Relaxed surfaces of TaW10Mo3As (P4mm)

Miller indices refer to the conventional cell with roughly a = 3.2 Å, c = 47.2 Å. A slab's termination, or an adsorbate's site, needn't be the most stable one. Unless it was free, the lattice is the bulk crystal's, which may come from another functional.

A (001) slab (2 As, 6 Mo, 2 Ta and 20 W atoms), relaxed in r2SCAN with the first 24 atoms held:
30
Lattice="3.1871 0 0 0 3.1871 0 0 0 60.1058" pbc="T T F"
Mo 0 0 11.794
Ta 1.594 1.594 13.42
W 0 0 15.081
W 1.594 1.594 16.631
W 0 0 18.23
W 1.594 1.594 19.792
W 0 0 21.38
W 1.594 1.594 22.953
W 0 0 24.535
W 1.594 1.594 26.111
W 0 0 27.69
W 1.594 1.594 29.269
W 0 0 30.846
W 1.594 1.594 32.424
W 0 0 34.004
W 1.594 1.594 35.578
W 0 0 37.161
W 1.594 1.594 38.732
W 0 0 40.32
W 1.594 1.594 41.886
W 0 0 43.481
Mo 1.594 1.594 45.031
W 0 0 46.635
Mo 1.594 1.594 48.173
As 1.594 1.594 7.402
Mo 0 0 8.688
Mo 1.594 1.594 10.269
Ta 0 0 49.803
Mo 1.594 1.594 51.441
As 0 0 52.683

A (110) slab (10 As, 30 Mo, 10 Ta and 100 W atoms), relaxed in r2SCAN:
150
Lattice="4.5072 0 0 0 47.168 0 0 0 23.9145" pbc="T T F"
As 0 2.251 6.792
As 2.254 5.514 6.876
Mo 2.254 1.376 7.452
Mo 0 6.407 7.543
Mo 0 9.44 7.497
Ta 2.254 11.035 7.457
W 0 12.672 7.506
W 0 15.735 7.532
W 2.254 17.273 7.549
W 0 18.844 7.538
W 2.254 20.402 7.545
W 0 21.973 7.541
W 2.254 23.538 7.539
W 0 25.106 7.542
W 2.254 26.672 7.54
W 0 28.237 7.541
W 2.254 29.803 7.542
W 0 31.37 7.54
W 2.254 32.937 7.543
W 0 34.504 7.546
W 2.254 36.063 7.541
Mo 2.254 42.28 7.541
Mo 2.254 45.361 7.525
Ta 0 46.908 7.463
Mo 2.254 7.99 7.59
W 2.254 14.161 7.551
W 0 37.637 7.558
W 2.254 39.184 7.556
W 0 40.755 7.587
W 0 43.861 7.622
As 2.254 2.855 9.496
As 0 4.854 9.519
Mo 0 1.676 9.646
Mo 2.254 6.082 9.66
Mo 0 7.772 9.708
Mo 2.254 9.33 9.72
Ta 0 10.936 9.697
W 2.254 12.575 9.709
W 0 14.128 9.713
W 2.254 15.716 9.713
W 0 17.273 9.714
W 2.254 18.846 9.71
W 0 20.408 9.71
W 2.254 21.976 9.706
W 0 23.541 9.706
W 2.254 25.106 9.706
W 0 26.673 9.706
W 2.254 28.238 9.706
W 0 29.805 9.707
W 2.254 31.371 9.706
W 0 32.937 9.707
W 2.254 34.506 9.709
W 0 36.069 9.709
W 2.254 37.645 9.716
W 0 39.203 9.721
W 2.254 40.793 9.723
Mo 0 42.34 9.728
W 2.254 43.954 9.73
Mo 0 45.49 9.735
Ta 2.254 47.129 9.674
Ta 0 0.039 11.957
Mo 2.254 1.773 11.957
As 0 2.895 11.957
As 2.254 4.862 11.957
Mo 0 6.006 11.957
Mo 2.254 7.714 11.957
Mo 0 9.25 11.957
Ta 2.254 10.895 11.957
W 0 12.558 11.957
W 2.254 14.109 11.957
W 0 15.705 11.957
W 2.254 17.26 11.957
W 0 18.844 11.957
W 2.254 20.402 11.957
W 0 21.975 11.957
W 2.254 23.537 11.957
W 0 25.107 11.957
W 2.254 26.67 11.957
W 0 28.239 11.957
W 2.254 29.803 11.957
W 0 31.372 11.957
W 2.254 32.935 11.957
W 0 34.507 11.957
W 2.254 36.068 11.957
W 0 37.648 11.957
W 2.254 39.211 11.957
W 0 40.81 11.957
Mo 2.254 42.365 11.957
W 0 43.992 11.957
Mo 2.254 45.546 11.957
Mo 0 7.772 14.206
Mo 2.254 9.33 14.194
Ta 0 10.936 14.217
W 2.254 12.575 14.206
W 0 14.128 14.202
W 2.254 15.716 14.202
W 0 17.273 14.201
W 2.254 18.846 14.205
W 0 20.408 14.205
W 2.254 21.976 14.208
W 0 23.541 14.209
W 2.254 25.106 14.208
W 0 26.673 14.208
W 2.254 28.238 14.208
W 0 29.805 14.208
W 2.254 31.371 14.208
W 0 32.937 14.208
W 2.254 34.506 14.206
W 0 36.069 14.206
W 2.254 37.645 14.199
W 0 39.203 14.194
W 2.254 40.793 14.191
Mo 0 42.34 14.186
W 2.254 43.954 14.184
Mo 0 45.49 14.18
Ta 2.254 47.129 14.24
Mo 0 1.676 14.268
Mo 2.254 6.082 14.254
As 2.254 2.855 14.418
As 0 4.854 14.395
Mo 2.254 7.99 16.324
W 0 40.755 16.327
W 0 43.861 16.293
Mo 0 6.407 16.372
Mo 0 9.44 16.418
W 0 12.672 16.409
W 2.254 14.161 16.364
W 0 15.735 16.383
W 2.254 17.273 16.366
W 0 18.844 16.376
W 2.254 20.402 16.37
W 0 21.973 16.374
W 2.254 23.538 16.375
W 0 25.106 16.373
W 2.254 26.672 16.374
W 0 28.237 16.374
W 2.254 29.803 16.372
W 0 31.37 16.374
W 2.254 32.937 16.372
W 0 34.504 16.368
W 2.254 36.063 16.374
W 0 37.637 16.357
W 2.254 39.184 16.358
Mo 2.254 42.28 16.373
Mo 2.254 45.361 16.39
Mo 2.254 1.376 16.462
Ta 2.254 11.035 16.457
Ta 0 46.908 16.452
As 2.254 5.514 17.038
As 0 2.251 17.122

A (111) slab (10 As, 30 Mo, 10 Ta and 100 W atoms), relaxed in r2SCAN with the first 56 atoms held:
150
Lattice="4.5072 0 0 2.2536 47.2218 0 0 0 26.0616" pbc="T T F"
W 4.507 31.158 10.968
W 2.254 32.731 11.043
W 4.507 34.312 11.119
W 2.254 35.881 11.194
W 4.507 37.468 11.27
W 2.254 39.031 11.344
W 4.507 40.625 11.421
Mo 2.254 42.173 11.495
W 4.507 43.776 11.571
Mo 2.254 45.312 11.645
Ta 4.507 46.904 11.721
Mo 4.507 1.429 11.804
As 2.254 2.567 11.858
As 4.507 4.527 11.952
Mo 2.254 5.671 12.007
Mo 4.507 7.383 12.089
Mo 2.254 8.867 12.159
Ta 4.507 10.491 12.237
W 2.254 12.15 12.316
W 4.507 13.698 12.39
W 2.254 15.295 12.467
W 4.507 16.855 12.541
W 2.254 18.442 12.617
W 4.507 20.013 12.692
W 2.254 21.593 12.767
W 4.507 23.167 12.843
W 2.254 24.744 12.918
W 4.507 26.321 12.993
W 2.254 27.897 13.069
W 4.507 29.473 13.144
W 2.254 31.051 13.219
W 4.507 32.623 13.294
W 2.254 34.205 13.37
W 4.507 35.773 13.445
W 2.254 37.36 13.521
W 4.507 38.924 13.596
W 2.254 40.518 13.672
Mo 4.507 42.066 13.746
W 2.254 43.668 13.822
Mo 4.507 45.204 13.896
Ta 2.254 46.797 13.972
Mo 2.254 1.321 14.055
As 4.507 2.46 14.11
As 2.254 4.42 14.203
Mo 4.507 5.563 14.258
Mo 2.254 7.276 14.34
Mo 4.507 8.759 14.41
Ta 2.254 10.384 14.488
W 4.507 12.042 14.567
W 2.254 13.591 14.641
W 4.507 15.188 14.718
W 2.254 16.748 14.792
W 4.507 18.334 14.868
W 2.254 19.905 14.943
W 4.507 21.485 15.018
W 2.254 23.059 15.094
As 4.506 5.412 6.879
Mo 2.252 6.294 7.585
Mo 4.506 7.85 7.704
Mo 2.254 9.299 7.697
Ta 4.508 10.896 7.734
W 2.253 12.52 7.869
W 4.507 14.003 7.993
W 2.253 15.573 8.051
W 4.507 17.11 8.147
W 2.253 18.682 8.216
W 4.507 20.243 8.298
W 2.253 21.819 8.371
W 4.507 23.389 8.447
W 2.254 24.964 8.522
W 4.507 26.537 8.597
W 2.253 28.109 8.673
W 4.507 29.683 8.745
W 2.254 31.26 8.817
W 4.507 32.835 8.891
As 4.507 2.192 9.001
W 2.254 34.409 8.968
W 4.507 35.974 9.034
W 2.254 37.554 9.12
W 4.507 39.105 9.186
W 2.254 40.676 9.287
Mo 4.507 42.208 9.306
Mo 4.508 45.295 9.444
As 2.253 4.664 9.532
W 2.253 43.793 9.462
Ta 2.253 46.859 9.48
Mo 2.254 1.306 9.633
Mo 4.506 5.932 9.723
Mo 2.254 7.534 9.822
Mo 4.507 9.094 9.911
Ta 2.254 10.676 9.976
W 4.507 12.308 10.067
W 2.253 13.854 10.151
W 4.507 15.439 10.228
W 2.253 16.996 10.307
W 4.507 18.573 10.379
W 2.253 20.139 10.455
W 4.507 21.713 10.526
W 2.254 23.284 10.602
W 4.507 24.858 10.676
W 2.253 26.433 10.752
W 4.507 28.007 10.826
W 2.253 29.582 10.9
W 4.508 24.634 15.162
W 2.254 26.21 15.235
W 4.508 27.784 15.31
W 2.254 29.358 15.385
W 4.507 30.931 15.46
W 2.254 32.504 15.535
W 4.507 34.077 15.609
W 2.254 35.644 15.684
W 4.508 37.22 15.755
W 2.254 38.777 15.827
W 4.507 40.361 15.903
Mo 2.254 41.896 15.977
W 4.507 43.502 16.055
Mo 2.254 45.018 16.132
Ta 4.507 46.645 16.274
Mo 4.508 1.071 16.353
Mo 2.254 5.714 16.384
Mo 4.508 7.341 16.476
As 2.254 2.276 16.554
Mo 2.252 8.796 16.63
Ta 4.508 10.39 16.729
W 2.254 12.03 16.768
W 4.508 13.529 16.795
W 2.254 15.105 16.891
W 4.507 16.651 16.945
As 4.507 4.836 17.034
W 2.254 18.231 17.029
W 4.507 19.797 17.095
W 2.254 21.378 17.172
W 4.507 22.953 17.244
W 2.254 24.53 17.316
W 4.508 26.105 17.389
W 2.254 27.677 17.464
W 4.508 29.251 17.54
W 2.254 30.824 17.615
W 4.507 32.394 17.691
W 2.254 33.964 17.764
W 4.508 35.524 17.846
W 2.254 37.095 17.911
W 4.508 38.64 17.989
W 2.254 40.202 18.04
Mo 4.508 41.722 18.163
W 2.254 43.292 18.165
Mo 4.508 44.782 18.344
Ta 2.255 46.316 18.482
Mo 2.255 0.705 18.563
As 4.509 1.57 19.265

A (105) slab (8 As, 24 Mo, 8 Ta and 80 W atoms), relaxed in r2SCAN with the first 40 atoms held:
120
Lattice="3.1871 0 0 0 49.7872 0 0 0 26.0961" pbc="T T F"
Mo 0 4.665 11.464
Ta 1.594 9.747 11.499
W 0 14.813 11.528
W 1.594 19.798 11.53
W 0 24.795 11.537
W 1.594 29.791 11.542
W 0 34.789 11.549
Mo 1.594 0.131 11.614
W 1.594 39.774 11.551
W 0 44.784 11.562
Mo 0 7.696 12.488
W 1.594 12.788 12.526
W 0 17.797 12.537
W 1.594 22.789 12.541
W 0 27.786 12.547
As 1.594 3.07 12.607
W 1.594 32.778 12.552
W 0 37.781 12.56
Mo 1.594 42.755 12.558
Ta 0 47.752 12.564
As 0 0.701 13.489
Mo 1.594 5.779 13.522
W 0 10.81 13.54
W 1.594 15.783 13.538
W 0 20.786 13.546
W 1.594 25.781 13.552
W 0 30.777 13.558
W 1.594 35.766 13.561
W 0 40.776 13.572
Mo 1.594 45.731 13.564
Mo 0 3.644 14.483
Ta 1.594 8.726 14.518
W 0 13.793 14.548
W 1.594 18.778 14.55
W 0 23.775 14.556
W 1.594 28.77 14.562
W 0 33.769 14.568
W 1.594 38.754 14.571
W 0 43.764 14.581
Mo 1.594 48.898 14.634
As 0 2.834 7.225
Mo 1.594 7.749 7.677
W 0 12.924 7.687
W 1.594 17.751 7.719
W 0 22.747 7.734
W 1.594 27.74 7.741
W 0 32.735 7.746
W 1.594 37.722 7.749
Mo 1.594 47.642 7.678
W 0 42.708 7.784
Ta 1.594 10.876 8.445
Mo 0 5.894 8.536
W 0 15.881 8.519
W 1.594 20.866 8.537
W 0 25.859 8.542
W 1.594 30.853 8.547
Mo 1.594 1.379 8.596
W 0 35.847 8.554
W 1.594 40.828 8.561
W 0 45.88 8.596
As 1.594 4.034 9.337
Mo 0 8.784 9.425
Ta 0 48.842 9.448
W 1.594 13.829 9.517
W 0 18.824 9.515
W 1.594 23.818 9.522
W 0 28.813 9.527
W 1.594 33.806 9.532
W 0 38.8 9.54
Mo 1.594 43.78 9.538
As 0 1.793 10.452
Mo 1.594 6.765 10.524
W 0 11.832 10.525
W 1.594 16.804 10.545
W 0 21.801 10.552
W 1.594 26.795 10.558
W 0 31.791 10.564
W 1.594 36.781 10.569
W 0 41.781 10.583
Mo 1.594 46.778 10.555
Mo 0 6.671 15.51
W 1.594 11.775 15.514
W 0 16.785 15.529
W 1.594 21.775 15.534
W 0 26.771 15.541
W 1.594 31.765 15.548
W 0 36.763 15.546
Mo 1.594 41.732 15.549
Ta 0 46.754 15.608
As 1.594 1.974 15.655
Mo 1.594 4.71 16.616
W 0 9.753 16.586
W 1.594 14.764 16.56
W 0 19.759 16.568
W 1.594 24.753 16.571
W 0 29.748 16.578
W 1.594 34.741 16.585
W 0 39.734 16.59
Mo 1.594 44.677 16.618
As 0 49.448 16.729
Mo 0 2.452 17.492
W 0 12.737 17.536
W 1.594 17.72 17.547
W 0 42.64 17.547
Ta 1.594 7.626 17.554
W 0 22.714 17.551
W 1.594 27.706 17.557
W 0 32.701 17.563
W 1.594 37.696 17.554
Mo 1.594 47.675 17.678
Mo 0 5.571 18.342
W 1.594 10.864 18.333
W 0 15.844 18.349
W 1.594 20.832 18.352
W 0 25.825 18.359
W 1.594 30.817 18.365
W 0 35.817 18.365
Mo 1.594 40.803 18.4
Ta 0 45.699 18.492
As 1.594 0.963 18.846

A (112) slab (10 As, 30 Mo, 10 Ta and 100 W atoms), relaxed in r2SCAN with the first 66 atoms held:
150
Lattice="4.5072 0 0 0 47.3829 0 0 0 28.1737" pbc="T T F"
Mo 0 1.102 11.642
As 2.254 2.237 11.75
W 2.254 26.125 11.769
As 0 4.191 11.937
W 0 27.695 11.919
Mo 2.254 5.33 12.046
W 2.254 29.266 12.069
Mo 0 7.037 12.209
W 0 30.838 12.219
Mo 2.254 8.515 12.35
W 2.254 32.405 12.369
Ta 0 10.134 12.505
W 0 33.981 12.52
W 2.254 11.787 12.663
W 2.254 35.545 12.669
W 0 13.33 12.81
W 0 37.126 12.82
W 2.254 14.922 12.962
W 2.254 38.684 12.969
W 0 16.476 13.111
W 0 40.273 13.121
W 2.254 18.057 13.262
Mo 2.254 41.816 13.268
W 0 19.623 13.412
W 0 43.413 13.421
W 2.254 21.198 13.562
Mo 2.254 44.943 13.567
W 0 22.767 13.712
Ta 0 46.531 13.719
Mo 2.254 0.888 13.885
W 2.254 24.339 13.862
As 0 2.023 13.994
W 0 25.91 14.012
As 2.254 3.976 14.18
W 2.254 27.48 14.162
Mo 0 5.116 14.289
W 0 29.051 14.312
Mo 2.254 6.822 14.452
W 2.254 30.624 14.463
Mo 0 8.301 14.593
W 0 32.191 14.612
Ta 2.254 9.92 14.748
W 2.254 33.767 14.763
W 0 11.573 14.906
W 0 35.33 14.912
W 2.254 13.116 15.054
W 2.254 36.912 15.064
W 0 14.707 15.206
W 0 38.47 15.212
W 2.254 16.262 15.354
W 2.254 40.058 15.364
W 0 17.843 15.505
Mo 0 41.601 15.512
W 2.254 19.409 15.655
W 2.254 43.198 15.664
W 0 20.983 15.805
Mo 0 44.729 15.811
W 2.254 22.552 15.955
Ta 2.254 46.316 15.962
Mo 0 0.674 16.128
W 0 24.124 16.105
As 2.254 1.808 16.237
W 2.254 25.696 16.256
As 0 3.762 16.424
W 0 27.266 16.406
Mo 2.254 4.901 16.532
As 0 5.371 6.855
Mo 2.254 6.178 7.644
Mo 0 7.723 7.845
Mo 2.254 9.158 7.917
Ta 0 10.757 8.026
W 2.254 12.369 8.243
W 0 13.847 8.434
W 2.254 15.411 8.565
W 0 16.942 8.734
W 2.254 18.507 8.876
W 0 20.061 9.032
W 2.254 21.631 9.18
W 0 23.196 9.331
As 2.254 4.431 9.53
W 2.254 24.765 9.478
W 0 26.336 9.625
Mo 0 5.695 9.795
W 2.254 27.902 9.774
Mo 2.254 7.272 9.942
W 0 29.473 9.923
Mo 0 8.847 10.117
W 2.254 31.043 10.073
W 0 32.611 10.223
Ta 2.254 10.421 10.259
W 0 12.051 10.425
W 2.254 34.183 10.376
W 0 35.744 10.517
W 2.254 13.589 10.582
W 0 15.172 10.732
W 2.254 37.323 10.68
W 0 38.873 10.821
W 2.254 16.722 10.886
W 0 18.295 11.033
W 2.254 40.45 11.001
Mo 0 41.994 11.095
W 2.254 19.855 11.182
W 0 21.424 11.329
W 2.254 43.599 11.327
Mo 0 45.118 11.375
W 2.254 22.99 11.479
Ta 2.254 46.747 11.485
W 0 24.558 11.626
W 2.254 28.831 16.548
Mo 0 6.637 16.582
W 0 30.399 16.695
Mo 2.254 8.104 16.784
W 2.254 31.964 16.845
Ta 0 9.739 16.955
W 0 33.533 16.994
W 2.254 11.413 17.094
W 2.254 35.093 17.143
W 0 12.922 17.194
W 0 36.665 17.289
W 2.254 14.507 17.367
W 2.254 38.215 17.435
W 0 16.054 17.495
W 0 39.797 17.584
W 2.254 17.636 17.657
Mo 2.254 41.323 17.73
W 0 19.198 17.798
W 0 42.93 17.884
W 2.254 20.776 17.953
Mo 2.254 44.435 18.035
W 0 22.344 18.101
W 2.254 23.915 18.251
Ta 0 46.072 18.267
Mo 2.254 0.307 18.398
W 0 25.484 18.401
W 2.254 27.051 18.549
As 0 1.511 18.687
W 0 28.622 18.697
W 2.254 30.19 18.843
W 0 31.755 18.993
W 2.254 33.32 19.142
W 0 34.874 19.298
W 2.254 36.437 19.437
W 0 37.975 19.589
W 2.254 39.532 19.711
Mo 0 41.045 19.905
W 2.254 42.608 19.981
Mo 0 44.089 20.233
Ta 2.254 45.605 20.449
Mo 0 47.211 20.623
As 2.254 0.614 21.417

A (112) slab (10 As, 30 Mo, 10 Ta and 100 W atoms), relaxed in r2SCAN with the first 54 atoms held:
150
Lattice="4.5072 0 0 0 47.3829 0 0 0 25.967" pbc="T T F"
W 0 18.272 11.036
Mo 0 42.03 11.043
W 2.254 19.838 11.186
W 2.254 43.627 11.195
W 0 21.412 11.336
Mo 0 45.158 11.342
W 2.254 22.981 11.486
Ta 2.254 46.745 11.493
W 0 24.553 11.637
Mo 0 1.102 11.66
As 2.254 2.237 11.768
W 2.254 26.125 11.787
W 0 27.695 11.937
As 0 4.191 11.955
Mo 2.254 5.33 12.064
W 2.254 29.266 12.087
Mo 0 7.037 12.227
W 0 30.838 12.237
Mo 2.254 8.515 12.368
W 2.254 32.405 12.387
Ta 0 10.134 12.523
W 0 33.981 12.538
W 2.254 11.787 12.681
W 2.254 35.545 12.687
W 0 13.33 12.828
W 0 37.126 12.838
W 2.254 14.922 12.98
W 2.254 38.684 12.987
W 0 16.476 13.129
W 0 40.273 13.139
W 2.254 18.057 13.28
Mo 2.254 41.816 13.286
W 0 19.623 13.429
W 0 43.413 13.439
W 2.254 21.198 13.58
Mo 2.254 44.943 13.585
W 0 22.767 13.73
Ta 0 46.531 13.737
Mo 2.254 0.888 13.903
W 2.254 24.339 13.88
As 0 2.023 14.011
W 0 25.91 14.03
As 2.254 3.976 14.198
W 2.254 27.48 14.18
Mo 0 5.116 14.307
W 0 29.051 14.33
Mo 2.254 6.822 14.47
W 2.254 30.624 14.481
Mo 0 8.301 14.611
W 0 32.191 14.63
Ta 2.254 9.92 14.766
W 2.254 33.767 14.781
W 0 11.573 14.924
W 0 35.33 14.93
As 0 5.309 6.931
Mo 2.254 6.157 7.678
W 0 28.292 7.676
W 2.254 29.762 7.768
Mo 0 7.707 7.869
Mo 2.254 9.156 7.93
W 0 31.334 7.877
Ta 0 10.748 8.043
W 2.254 32.85 8
W 0 34.416 8.148
W 2.254 12.363 8.254
W 2.254 35.948 8.292
W 0 13.834 8.446
W 0 37.524 8.465
W 2.254 15.395 8.576
W 2.254 39.066 8.605
W 0 16.925 8.741
W 0 40.638 8.78
As 0 1.998 8.898
W 2.254 18.49 8.885
Mo 2.254 42.166 8.868
W 0 20.058 9.043
W 0 43.745 9.088
Mo 2.254 45.247 9.143
W 2.254 21.629 9.199
Ta 0 46.807 9.251
W 0 23.212 9.353
Mo 2.254 1.082 9.485
As 2.254 4.436 9.544
W 2.254 24.776 9.489
W 0 26.352 9.578
W 2.254 27.873 9.65
Mo 0 5.694 9.794
W 0 29.496 9.862
Mo 2.254 7.29 9.97
W 2.254 31.059 10.008
Mo 0 8.844 10.133
W 0 32.643 10.159
Ta 2.254 10.421 10.273
W 2.254 34.202 10.306
W 0 12.046 10.441
W 0 35.77 10.457
W 2.254 13.585 10.597
W 2.254 37.335 10.609
W 0 15.163 10.748
W 0 38.896 10.76
W 2.254 16.713 10.899
W 2.254 40.477 10.908
W 2.254 13.125 15.062
W 2.254 36.89 15.067
W 0 14.71 15.213
W 0 38.44 15.212
W 2.254 16.269 15.358
W 2.254 40.017 15.363
W 0 17.835 15.509
Mo 0 41.545 15.507
W 2.254 19.402 15.659
W 2.254 43.147 15.661
W 0 20.96 15.809
Mo 0 44.656 15.809
W 2.254 22.544 15.959
Ta 2.254 46.275 16.03
W 0 24.107 16.104
Mo 0 0.534 16.186
W 2.254 25.73 16.319
As 2.254 1.728 16.446
Mo 2.254 5.166 16.436
W 0 27.25 16.389
W 2.254 28.826 16.478
Mo 0 6.788 16.611
W 0 30.39 16.613
Mo 2.254 8.234 16.829
W 2.254 31.973 16.766
W 0 33.539 16.921
As 0 4.257 17.038
Ta 0 9.823 17.005
W 2.254 11.461 17.115
W 2.254 35.105 17.081
W 0 12.953 17.211
W 0 36.669 17.223
W 2.254 14.53 17.381
W 2.254 38.206 17.369
W 0 16.067 17.506
W 0 39.759 17.493
W 2.254 17.643 17.674
Mo 2.254 41.265 17.685
W 0 19.177 17.817
W 0 42.833 17.759
W 2.254 20.748 17.967
Mo 2.254 44.312 18.007
W 0 22.265 18.088
W 2.254 23.838 18.198
Ta 0 45.84 18.22
W 0 25.31 18.29
Mo 2.254 0.063 18.376
As 0 0.893 19.119
